Relaxed structures from a DFT study of Zr substituting for Ni at the Σ9 (221)[1-10] symmetric tilt grain boundary in CsCl-type NiAl

They can include metastable forms and reference structures, such as a clean host or a free molecule. Learned potentials proposed many of the starting structures, and made any amorphous part.

A slab (84 Al and 84 Ni atoms), relaxed in r2SCAN with the first 21 atoms held:
168
Lattice="6.075 6.075 0 -6.075 6.075 0 0 0 39.63" pbc="T T F"
Ni -2.024 4.349 16.581
Ni 2.026 4.349 16.581
Ni 0.001 10.424 16.581
Ni -4.049 5.957 16.733
Ni 0.001 5.957 16.733
Ni 4.051 5.957 16.733
Al -2.024 2.251 17.849
Al 2.026 2.251 17.849
Al 0.001 8.326 17.849
Al 0.001 0.313 17.891
Al -2.024 6.388 17.891
Al 2.026 6.388 17.891
Al -4.049 4.27 18.435
Al 0.001 4.27 18.435
Al 4.051 4.27 18.435
Ni 0.001 2.087 19.417
Ni -2.024 8.162 19.417
Ni 2.026 8.162 19.417
Ni -4.049 6.499 19.472
Ni 0.001 6.499 19.472
Ni 4.051 6.499 19.472
Al 0.003 0.61 6.496
Al -2.022 6.684 6.496
Al 2.028 6.684 6.496
Ni -4.047 8.02 7.014
Ni 0.003 8.02 7.014
Ni 4.053 8.02 7.013
Al 0.002 3.303 7.236
Al -2.023 9.378 7.236
Al 2.027 9.378 7.236
Ni -2.022 4.577 7.86
Ni 2.028 4.577 7.86
Ni 0.003 10.651 7.86
Al -4.048 5.935 8.209
Al 0.002 5.935 8.208
Al 4.052 5.935 8.208
Ni 0.002 1.224 8.837
Ni -2.023 7.299 8.837
Ni 2.027 7.299 8.837
Al -2.024 2.574 9.283
Al 2.026 2.574 9.283
Al 0.001 8.649 9.283
Ni 0.002 3.94 9.694
Ni -2.023 10.014 9.694
Ni 2.027 10.014 9.694
Al -2.024 5.276 10.21
Al 2.026 5.277 10.211
Al 0.001 11.351 10.211
Ni -4.048 6.618 10.672
Ni 0.001 6.618 10.672
Ni 4.051 6.618 10.672
Al 0.001 1.906 11.177
Al -2.024 7.981 11.177
Al 2.026 7.981 11.177
Ni -2.024 3.257 11.645
Ni 2.026 3.257 11.645
Ni 0.001 9.332 11.645
Al -4.049 4.59 12.102
Al 0.001 4.59 12.102
Al 4.051 4.59 12.103
Ni -2.025 5.953 12.624
Ni 2.025 5.953 12.624
Ni 0 12.028 12.624
Al -4.049 7.306 13.047
Al 0.001 7.306 13.047
Al 4.051 7.306 13.047
Ni 0 2.539 13.568
Ni -2.025 8.614 13.568
Ni 2.025 8.614 13.568
Al -2.025 3.952 14.038
Al 2.025 3.952 14.038
Al 0.001 10.027 14.038
Ni -4.051 5.315 14.409
Ni -0.001 5.316 14.409
Ni 4.049 5.315 14.409
Al 0 0.491 15.147
Al -2.025 6.566 15.147
Al 2.025 6.566 15.147
Ni -4.051 8.033 15.359
Ni -0.001 8.033 15.359
Ni 4.05 8.033 15.359
Al 0.001 3.279 15.898
Al -2.024 9.353 15.898
Al 2.026 9.354 15.898
Al -2.023 5.574 20.414
Al 2.026 5.574 20.418
Al 0 11.652 20.411
Al -2.028 2.721 20.873
Al 2.026 2.724 20.87
Ni -4.049 4.19 20.865
Ni -0.002 4.19 20.869
Ni 4.05 4.19 20.867
Al 0.004 8.795 20.87
Ni -0.003 1.588 21.795
Ni 2.025 7.648 21.805
Ni -2.022 7.659 21.794
Al 0 6.246 22.143
Al 4.051 6.248 22.144
Al -4.05 6.256 22.133
Ni 0.006 10.868 22.648
Ni -2.03 4.807 22.668
Ni 2.026 4.808 22.677
Al -0.005 3.519 23.171
Al -2.025 9.593 23.168
Al 2.029 9.588 23.166
Ni -2.032 2.154 23.591
Ni 2.024 2.17 23.573
Ni 0.006 8.23 23.564
Al -0.003 0.792 24.063
Al -2.025 6.876 24.077
Al 2.021 6.857 24.106
Ni -4.046 5.533 24.536
Ni -0.009 5.526 24.563
Ni 4.045 5.521 24.561
Al 0 10.25 25.026
Al -2.028 4.176 25.058
Al 2.017 4.183 25.073
Ni -0.017 2.816 25.518
Ni -2.028 8.908 25.518
Ni 2.027 8.893 25.517
Al 4.033 7.545 25.989
Al -4.052 7.574 25.969
Al 0.001 7.56 25.973
Ni -0.002 0.137 26.42
Ni -2.024 6.235 26.46
Ni 2.007 6.207 26.555
Al -4.036 4.85 26.918
Al -0.009 4.857 26.951
Al 4.029 4.853 26.966
Ni 0.006 9.604 27.376
Ni -2.026 3.49 27.451
Ni 2.002 3.54 27.478
Al -0.014 2.125 27.883
Al 2.021 8.244 27.926
Al -2.029 8.258 27.909
Ni -4.032 6.861 28.298
Ni 0.005 6.899 28.335
Ni 4.025 6.864 28.35
Al -2.012 5.565 28.823
Al 0.017 11.649 28.756
Al 1.989 5.567 29.082
Ni -0.038 4.065 29.275
Ni -4.036 4.188 29.321
Ni 4.045 4.205 29.408
Al -0.054 8.964 29.727
Al 2.043 2.693 29.797
Al -2.106 2.696 29.931
Ni -0.054 1.478 30.272
Ni -1.886 7.515 30.311
Ni 1.826 7.801 30.383
Ni 0.112 6.085 30.655
Ni -4.051 6.263 30.706
Ni 3.789 6.314 30.746
Ni -2.036 4.88 31.025
Al -0.195 11.367 31.277
Ni 1.964 4.489 31.441
Al -0.235 3.638 31.668
Al -2.08 9.454 31.78
Al 2.021 9.88 31.814
Al -0.056 7.884 32.259
Al 1.654 2.083 32.386
Al 2.176 6.61 32.51
Al -0.873 1.283 32.746
Al -2.415 6.453 32.676
Ni -0.118 5.654 32.915
Ni 4.1 5.381 33.006
Ni -4.802 5.938 33.058
Ni -0.056 10.011 33.118

A slab (84 Al, 83 Ni and 1 Zr atoms), relaxed in r2SCAN with the first 21 atoms held:
168
Lattice="6.075 6.075 0 -6.075 6.075 0 0 0 39.63" pbc="T T F"
Ni -2.024 4.349 16.581
Ni 2.026 4.349 16.581
Ni 0.001 10.424 16.581
Ni -4.049 5.957 16.733
Ni 0.001 5.957 16.733
Ni 4.051 5.957 16.733
Al -2.024 2.251 17.849
Al 2.026 2.251 17.849
Al 0.001 8.326 17.849
Al 0.001 0.313 17.891
Al -2.024 6.388 17.891
Al 2.026 6.388 17.891
Al -4.049 4.27 18.435
Al 0.001 4.27 18.435
Al 4.051 4.27 18.435
Ni 0.001 2.087 19.417
Ni -2.024 8.162 19.417
Ni 2.026 8.162 19.417
Ni -4.049 6.499 19.472
Ni 0.001 6.499 19.472
Ni 4.051 6.499 19.472
Al 0.003 0.61 6.496
Al -2.022 6.685 6.496
Al 2.028 6.685 6.496
Ni -4.046 8.02 7.013
Ni 0.004 8.02 7.013
Ni 4.054 8.02 7.014
Al 0.003 3.304 7.236
Al -2.022 9.379 7.236
Al 2.028 9.379 7.236
Ni -2.022 4.577 7.86
Ni 2.028 4.577 7.86
Ni 0.003 10.652 7.86
Al -4.048 5.936 8.208
Al 0.002 5.936 8.208
Al 4.052 5.936 8.208
Ni 0.002 1.225 8.837
Ni -2.023 7.3 8.837
Ni 2.027 7.3 8.837
Al -2.024 2.574 9.283
Al 2.026 2.574 9.283
Al 0.001 8.649 9.283
Ni 0.002 3.94 9.694
Ni -2.023 10.015 9.694
Ni 2.027 10.015 9.694
Al -2.024 5.277 10.21
Al 2.026 5.277 10.21
Al 0.001 11.352 10.21
Ni -4.048 6.618 10.672
Ni 0.002 6.618 10.672
Ni 4.052 6.618 10.672
Al 0.001 1.907 11.177
Al -2.024 7.982 11.177
Al 2.026 7.982 11.177
Ni -2.024 3.257 11.645
Ni 2.026 3.257 11.645
Ni 0.001 9.332 11.645
Al -4.049 4.591 12.102
Al 0.001 4.591 12.102
Al 4.051 4.59 12.102
Ni -2.025 5.953 12.623
Ni 2.025 5.953 12.623
Ni 0 12.028 12.623
Al -4.049 7.306 13.047
Al 0.001 7.306 13.047
Al 4.051 7.306 13.047
Ni 0 2.539 13.568
Ni -2.025 8.614 13.568
Ni 2.025 8.614 13.568
Al -2.025 3.953 14.038
Al 2.025 3.953 14.038
Al 0 10.027 14.038
Ni -4.051 5.316 14.409
Ni -0.001 5.316 14.409
Ni 4.049 5.316 14.409
Al 0 0.491 15.147
Al -2.025 6.566 15.147
Al 2.025 6.566 15.147
Ni -4.051 8.033 15.359
Ni -0.001 8.033 15.359
Ni 4.049 8.033 15.359
Al 0.001 3.279 15.898
Al -2.024 9.354 15.898
Al 2.026 9.354 15.898
Al -2.024 5.571 20.413
Al 2.026 5.571 20.413
Al 0.001 11.646 20.412
Al -2.025 2.721 20.873
Al 2.025 2.721 20.873
Ni -4.051 4.189 20.867
Ni -0.001 4.189 20.868
Ni 4.049 4.189 20.868
Al 0 8.795 20.875
Ni -0.001 1.577 21.797
Ni -2.025 7.652 21.797
Ni 2.025 7.652 21.797
Al -4.05 6.249 22.134
Al 0 6.249 22.137
Al 4.051 6.249 22.135
Ni -2.026 4.8 22.664
Ni 2.026 4.801 22.665
Ni 0 10.875 22.664
Al 0 3.513 23.168
Al -2.024 9.586 23.169
Al 2.024 9.586 23.169
Ni -2.026 2.154 23.573
Ni 2.025 2.154 23.574
Ni -0.001 8.228 23.575
Al 0 0.792 24.089
Al -2.024 6.867 24.091
Al 2.024 6.867 24.091
Ni -4.051 5.533 24.536
Ni 0 5.532 24.543
Ni 4.051 5.533 24.538
Al -2.026 4.178 25.046
Al 2.025 4.178 25.046
Al 0 10.253 25.046
Ni -0.001 2.824 25.523
Ni -2.024 8.898 25.526
Ni 2.023 8.898 25.526
Al -4.05 7.563 25.977
Al -0.001 7.56 25.98
Al 4.049 7.563 25.977
Ni 0 0.132 26.495
Ni -2.026 6.201 26.498
Ni 2.026 6.201 26.498
Al -4.052 4.859 26.915
Al -0.001 4.854 26.924
Al 4.05 4.859 26.916
Ni -2.026 3.551 27.434
Ni 2.025 3.551 27.435
Ni -0.001 9.625 27.436
Al -0.001 2.131 27.897
Al -2.026 8.198 27.898
Al 2.023 8.198 27.898
Ni -4.05 6.833 28.299
Ni -0.001 6.827 28.305
Ni 4.048 6.833 28.3
Al -2.026 5.583 29.077
Al 2.025 5.582 29.078
Al -0.001 11.661 29.067
Ni -4.048 4.129 29.219
Ni 0 4.132 29.244
Ni 4.049 4.128 29.219
Al 0 8.87 29.748
Al -2.021 2.802 29.757
Al 2.02 2.801 29.757
Ni -0.001 1.72 30.385
Ni -2.031 7.798 30.396
Ni 2.03 7.798 30.394
Ni -4.037 6.207 30.624
Ni 0.001 6.204 30.626
Ni 4.037 6.206 30.625
Al 0.001 3.788 31.723
Al -2.04 9.86 31.656
Al 2.04 9.859 31.655
Al 0.001 12.063 31.922
Al -2.004 5.992 31.964
Al 2.005 5.994 31.967
Al -0.001 7.925 32.309
Al -4.068 7.888 32.351
Al 4.069 7.888 32.35
Ni -4.098 5.529 33.137
Ni 4.1 5.529 33.137
Ni -2.078 4.026 33.161
Ni 2.079 4.026 33.161
Ni 0 5.603 33.162
Zr 0.002 10.272 33.987

A slab (84 Al, 83 Ni and 1 Zr atoms), relaxed in r2SCAN with the first 21 atoms held:
168
Lattice="6.075 6.075 0 -6.075 6.075 0 0 0 39.63" pbc="T T F"
Ni -2.024 4.349 16.581
Ni 2.026 4.349 16.581
Ni 0.001 10.424 16.581
Ni -4.049 5.957 16.733
Ni 0.001 5.957 16.733
Ni 4.051 5.957 16.733
Al -2.024 2.251 17.849
Al 2.026 2.251 17.849
Al 0.001 8.326 17.849
Al 0.001 0.313 17.891
Al -2.024 6.388 17.891
Al 2.026 6.388 17.891
Al -4.049 4.27 18.435
Al 0.001 4.27 18.435
Al 4.051 4.27 18.435
Ni 0.001 2.087 19.417
Ni -2.024 8.162 19.417
Ni 2.026 8.162 19.417
Ni -4.049 6.499 19.472
Ni 0.001 6.499 19.472
Ni 4.051 6.499 19.472
Al 0.003 0.609 6.497
Al -2.022 6.684 6.497
Al 2.028 6.684 6.497
Ni -4.047 8.019 7.014
Ni 0.003 8.019 7.014
Ni 4.053 8.019 7.014
Al 0.003 3.303 7.236
Al -2.022 9.378 7.236
Al 2.027 9.378 7.236
Ni -2.022 4.576 7.86
Ni 2.028 4.576 7.86
Ni 0.003 10.651 7.86
Al -4.048 5.935 8.209
Al 0.002 5.935 8.209
Al 4.052 5.935 8.209
Ni 0.002 1.224 8.838
Ni -2.023 7.299 8.837
Ni 2.027 7.299 8.837
Al -2.024 2.573 9.284
Al 2.026 2.573 9.284
Al 0.001 8.648 9.284
Ni 0.002 3.939 9.695
Ni -2.023 10.014 9.694
Ni 2.027 10.014 9.694
Al -2.024 5.276 10.211
Al 2.026 5.276 10.211
Al 0.001 11.351 10.211
Ni -4.049 6.617 10.672
Ni 0.002 6.617 10.672
Ni 4.052 6.617 10.672
Al 0.001 1.906 11.177
Al -2.024 7.981 11.177
Al 2.026 7.981 11.177
Ni -2.024 3.257 11.645
Ni 2.026 3.257 11.645
Ni 0.001 9.331 11.645
Al -4.049 4.59 12.103
Al 0.001 4.59 12.103
Al 4.051 4.59 12.103
Ni -2.025 5.953 12.624
Ni 2.025 5.953 12.624
Ni 0 12.028 12.624
Al -4.049 7.305 13.047
Al 0.001 7.305 13.047
Al 4.051 7.305 13.047
Ni 0 2.538 13.569
Ni -2.025 8.613 13.568
Ni 2.025 8.613 13.568
Al -2.025 3.952 14.038
Al 2.025 3.952 14.038
Al 0 10.027 14.038
Ni -4.051 5.315 14.41
Ni -0.001 5.314 14.409
Ni 4.049 5.315 14.41
Al 0 0.491 15.147
Al -2.025 6.566 15.147
Al 2.025 6.566 15.147
Ni -4.05 8.033 15.359
Ni -0.001 8.033 15.358
Ni 4.049 8.033 15.359
Al 0.001 3.278 15.899
Al -2.024 9.353 15.898
Al 2.026 9.353 15.898
Al -2.027 5.579 20.416
Al 2.028 5.579 20.416
Al 0.001 11.64 20.416
Al -2.024 2.723 20.869
Al 2.024 2.723 20.87
Ni -4.051 4.185 20.873
Ni -0.001 4.197 20.855
Ni 4.048 4.185 20.873
Al 0 8.793 20.875
Ni -0.001 1.573 21.787
Ni -2.032 7.659 21.805
Ni 2.03 7.66 21.805
Al -4.053 6.247 22.144
Al 4.052 6.247 22.144
Al 0 6.253 22.136
Ni -2.036 4.81 22.665
Ni 2.035 4.81 22.665
Ni -0.001 10.866 22.671
Al 0 3.531 23.135
Al -2.024 9.587 23.188
Al 2.022 9.588 23.189
Ni -2.018 2.17 23.56
Ni 2.016 2.169 23.561
Ni -0.002 8.227 23.582
Al -0.001 0.786 24.07
Al -2.034 6.873 24.091
Al 2.031 6.873 24.091
Ni -0.001 5.537 24.537
Ni -4.06 5.528 24.572
Ni 4.056 5.528 24.572
Al -2.037 4.192 25.046
Al 2.034 4.192 25.046
Al -0.002 10.236 25.063
Ni -0.002 2.842 25.442
Ni -2.026 8.889 25.565
Ni 2.021 8.889 25.566
Al -4.055 7.565 25.956
Al -0.002 7.567 25.973
Al 4.05 7.566 25.955
Ni -0.003 0.116 26.459
Ni -2.045 6.236 26.508
Ni 2.041 6.237 26.508
Al -0.003 4.842 26.894
Al -4.07 4.842 26.966
Al 4.063 4.842 26.966
Ni -2.064 3.516 27.41
Ni 2.058 3.516 27.409
Ni -0.004 9.582 27.47
Al -0.003 2.189 27.758
Al -2.004 8.213 28.046
Al 1.996 8.213 28.047
Ni -0.004 6.8 28.269
Ni -4.121 6.862 28.277
Ni 4.113 6.863 28.276
Al -2.097 5.575 28.931
Al 2.089 5.574 28.932
Al -0.004 11.641 29.052
Ni -0.004 4.196 29.243
Ni -4.043 4.25 29.373
Ni 4.036 4.25 29.373
Al -2.055 2.739 29.729
Al 2.047 2.739 29.729
Al -0.004 9.053 29.837
Ni -0.004 1.614 30.02
Ni -3.79 6.476 30.709
Ni 3.781 6.476 30.709
Zr -0.004 6.383 30.834
Ni -1.982 8.329 30.997
Ni 1.973 8.328 30.995
Ni -2.076 4.562 31.256
Ni 2.068 4.561 31.256
Al -0.004 3.492 31.588
Al -4.338 4.437 31.93
Al 4.331 4.438 31.93
Al -0.004 0.59 32.034
Al -2.198 2.351 32.483
Al 2.189 2.352 32.485
Al -2.159 6.499 32.722
Al 2.151 6.498 32.723
Al -0.005 8.493 32.674
Ni -0.004 5.463 33
Ni -4.341 6.337 33.483
Ni 4.334 6.337 33.483
Ni -0.004 10.748 33.455

A slab (84 Al and 84 Ni atoms), relaxed in r2SCAN with the first 21 atoms held:
168
Lattice="6.075 6.075 0 -6.075 6.075 0 0 0 39.63" pbc="T T F"
Ni -2.024 4.349 16.581
Ni 2.026 4.349 16.581
Ni 0.001 10.424 16.581
Ni -4.049 5.957 16.733
Ni 0.001 5.957 16.733
Ni 4.051 5.957 16.733
Al -2.024 2.251 17.849
Al 2.026 2.251 17.849
Al 0.001 8.326 17.849
Al 0.001 0.313 17.891
Al -2.024 6.388 17.891
Al 2.026 6.388 17.891
Al -4.049 4.27 18.435
Al 0.001 4.27 18.435
Al 4.051 4.27 18.435
Ni 0.001 2.087 19.417
Ni -2.024 8.162 19.417
Ni 2.026 8.162 19.417
Ni -4.049 6.499 19.472
Ni 0.001 6.499 19.472
Ni 4.051 6.499 19.472
Al 0.003 0.61 6.496
Al -2.022 6.685 6.496
Al 2.028 6.685 6.496
Ni -4.047 8.02 7.013
Ni 0.003 8.02 7.013
Ni 4.053 8.02 7.013
Al 0.002 3.304 7.236
Al -2.023 9.379 7.236
Al 2.027 9.379 7.236
Ni -2.022 4.577 7.86
Ni 2.028 4.577 7.86
Ni 0.003 10.652 7.86
Al -4.048 5.936 8.208
Al 0.002 5.936 8.208
Al 4.052 5.936 8.208
Ni 0.002 1.225 8.837
Ni -2.023 7.3 8.837
Ni 2.027 7.3 8.837
Al -2.024 2.574 9.283
Al 2.026 2.574 9.283
Al 0.001 8.649 9.283
Ni 0.002 3.94 9.694
Ni -2.023 10.015 9.694
Ni 2.027 10.015 9.694
Al -2.024 5.277 10.21
Al 2.026 5.277 10.21
Al 0.001 11.352 10.21
Ni -4.049 6.618 10.672
Ni 0.001 6.618 10.672
Ni 4.051 6.618 10.672
Al 0.001 1.907 11.177
Al -2.024 7.982 11.177
Al 2.026 7.982 11.177
Ni -2.024 3.257 11.645
Ni 2.026 3.257 11.645
Ni 0.001 9.332 11.645
Al -4.049 4.591 12.102
Al 0.001 4.591 12.102
Al 4.051 4.591 12.102
Ni -2.025 5.954 12.624
Ni 2.025 5.954 12.623
Ni 0 12.028 12.623
Al -4.05 7.306 13.047
Al 0 7.306 13.047
Al 4.051 7.306 13.047
Ni 0 2.539 13.568
Ni -2.025 8.614 13.567
Ni 2.025 8.614 13.567
Al -2.025 3.953 14.038
Al 2.025 3.953 14.038
Al 0 10.028 14.038
Ni -4.051 5.316 14.409
Ni -0.001 5.316 14.409
Ni 4.049 5.316 14.409
Al 0 0.491 15.147
Al -2.025 6.566 15.147
Al 2.025 6.566 15.147
Ni -4.05 8.033 15.359
Ni -0.001 8.033 15.358
Ni 4.049 8.033 15.359
Al 0.001 3.279 15.898
Al -2.024 9.354 15.897
Al 2.026 9.354 15.897
Al -2.025 5.574 20.412
Al 2.027 5.574 20.412
Al 0.001 11.645 20.415
Al -2.024 2.721 20.873
Al 2.025 2.721 20.873
Ni -4.05 4.187 20.867
Ni 0 4.191 20.862
Ni 4.049 4.187 20.868
Al 0 8.794 20.877
Ni 0 1.575 21.798
Ni -2.027 7.652 21.801
Ni 2.027 7.652 21.801
Al -4.051 6.248 22.139
Al 0.001 6.25 22.133
Al 4.053 6.248 22.14
Ni -2.028 4.803 22.659
Ni 2.029 4.802 22.658
Ni 0.001 10.871 22.667
Al 0.001 3.518 23.156
Al -2.024 9.586 23.171
Al 2.025 9.586 23.171
Ni -2.021 2.156 23.581
Ni 2.021 2.155 23.58
Ni 0 8.221 23.585
Al 0 0.786 24.09
Al -2.029 6.863 24.096
Al 2.029 6.863 24.096
Ni -4.053 5.53 24.548
Ni 0.001 5.539 24.53
Ni 4.053 5.529 24.548
Al -2.026 4.188 25.035
Al 2.026 4.188 25.035
Al 0 10.243 25.049
Ni -0.001 2.831 25.496
Ni -2.031 8.887 25.524
Ni 2.03 8.887 25.523
Al -4.054 7.557 25.985
Al -0.001 7.557 25.99
Al 4.053 7.557 25.984
Ni 0 0.11 26.499
Ni -2.04 6.212 26.525
Ni 2.041 6.211 26.524
Al -4.055 4.844 26.927
Al 4.054 4.844 26.927
Al -0.001 4.867 26.908
Ni -2.029 3.565 27.394
Ni 2.028 3.565 27.394
Ni 0 9.616 27.438
Al -0.001 2.15 27.832
Al -2.034 8.211 27.921
Al 2.031 8.211 27.92
Ni -4.081 6.797 28.322
Ni 0 6.825 28.31
Ni 4.079 6.797 28.321
Al -2.009 5.644 29.121
Al 2.007 5.643 29.12
Al -0.001 11.606 29.118
Ni 0.001 4.162 29.226
Ni -4.009 4.17 29.264
Ni 4.01 4.17 29.263
Al -2.019 2.749 29.658
Al 2.017 2.749 29.659
Al -0.001 8.858 29.72
Ni -0.002 1.623 30.187
Ni -1.996 7.9 30.499
Ni 1.994 7.897 30.497
Ni 0 6.22 30.721
Ni -3.95 6.258 30.704
Ni 3.95 6.257 30.704
Ni -2.142 4.453 31.341
Ni 2.143 4.455 31.341
Al 0 3.665 31.6
Al -1.69 10.039 31.688
Al 1.691 10.038 31.688
Al 0 0.25 32.048
Al -2.07 2.105 32.246
Al 2.07 2.105 32.247
Al -2.042 6.484 32.419
Al 2.042 6.485 32.422
Al 0 8.082 32.411
Ni 0 5.603 33.004
Ni -4.134 5.861 33.159
Ni 4.135 5.862 33.16
Ni 0 10.356 33.263
